Relaxed surfaces of Ca6BiO8 (Fm-3m)

Miller indices refer to the conventional cell with roughly a = 9.7 Å. A slab's termination, or an adsorbate's site, needn't be the most stable one. Unless it was free, the lattice is the bulk crystal's, which may come from another functional.

A (100) slab with C added as an adsorbate (2 Bi, 1 C, 12 Ca and 16 O atoms), relaxed in RPBE with the first 15 atoms held:
31
Lattice="6.9485 0 0 0 6.9485 0 0 0 22.5636" pbc="T T F"
O 0 0 6.197
Ca 1.667 1.667 6.513
Ca 5.282 1.667 6.513
Ca 1.667 5.282 6.513
Ca 5.282 5.282 6.513
O 3.474 0 6.559
O 0 3.474 6.559
O 3.474 3.474 6.55
Ca 3.474 0 8.89
O 1.86 1.86 8.89
O 5.089 1.86 8.89
Ca 0 3.474 8.89
Bi 3.474 3.474 8.89
O 1.86 5.089 8.89
O 5.089 5.089 8.89
Ca 1.758 1.743 11.215
Ca 5.191 1.743 11.215
Ca 1.769 5.16 11.301
Ca 5.18 5.16 11.301
O 3.474 3.412 11.444
O 0 3.454 11.441
O 3.474 0.005 11.565
O 0 0.184 11.876
O 1.613 5.308 13.675
O 5.336 5.308 13.675
Ca 0 3.625 13.808
Ca 3.474 6.427 13.93
Bi 0 6.784 14.023
O 1.109 1.974 15.162
O 5.839 1.974 15.162
C 0 2.109 15.886

A (100) slab with C added as an adsorbate (2 Bi, 1 C, 12 Ca and 16 O atoms), relaxed in RPBE with the first 15 atoms held:
31
Lattice="6.9485 0 0 0 6.9485 0 0 0 22.5636" pbc="T T F"
O 0 0 6.197
Ca 1.667 1.667 6.513
Ca 5.282 1.667 6.513
Ca 1.667 5.282 6.513
Ca 5.282 5.282 6.513
O 3.474 0 6.559
O 0 3.474 6.559
O 3.474 3.474 6.55
Ca 3.474 0 8.89
O 1.86 1.86 8.89
O 5.089 1.86 8.89
Ca 0 3.474 8.89
Bi 3.474 3.474 8.89
O 1.86 5.089 8.89
O 5.089 5.089 8.89
Ca 1.75 1.723 11.207
Ca 5.199 1.723 11.207
Ca 1.823 5.13 11.324
Ca 5.126 5.13 11.324
O 3.474 3.314 11.372
O 3.474 0.042 11.454
O 0 3.445 11.486
O 0 6.666 11.948
Ca 3.474 0.853 13.837
O 1.409 1.6 13.848
O 5.54 1.6 13.848
Ca 0 3.4 13.774
O 2.337 4.706 13.917
O 4.611 4.706 13.917
Bi 0 0.055 14.043
C 3.474 5.325 14.173

A (100) slab (3 Bi, 18 Ca and 24 O atoms, net moment 0.9 μB), relaxed in r2SCAN with the first 15 atoms held:
45
Lattice="6.8106 0 0 0 6.8106 0 0 0 27.2282" pbc="T T F"
O 3.405 3.405 12.326
O 3.405 0 12.495
Ca 1.703 1.703 12.495
Ca 5.108 1.703 12.495
O 0 3.405 12.495
Ca 1.703 5.108 12.495
Ca 5.108 5.108 12.495
O 0 0 12.663
Bi 0 0 14.902
Ca 3.405 0 14.902
O 1.583 1.583 14.902
O 5.227 1.583 14.902
Ca 0 3.405 14.902
O 1.583 5.227 14.902
O 5.227 5.227 14.902
O 0 0 7.435
Ca 1.633 1.633 7.749
Ca 5.178 1.633 7.749
O 3.405 3.405 7.747
Ca 1.633 5.178 7.749
Ca 5.178 5.178 7.749
O 3.405 0 7.816
O 0 3.405 7.816
Bi 3.405 3.405 10.044
Ca 3.405 0 10.108
O 1.814 1.814 10.103
O 4.996 1.814 10.103
Ca 0 3.405 10.108
O 1.814 4.996 10.103
O 4.996 4.996 10.103
O 0 0 17.029
O 3.405 0 17.288
O 0 3.405 17.288
Ca 1.725 1.725 17.354
Ca 5.086 1.725 17.354
Ca 1.725 5.086 17.354
Ca 5.086 5.086 17.354
O 3.405 3.405 17.623
O 1.837 1.837 19.606
O 4.974 1.837 19.606
O 1.837 4.974 19.606
O 4.974 4.974 19.606
Ca 3.405 0 19.734
Ca 0 3.405 19.734
Bi 3.405 3.405 19.835
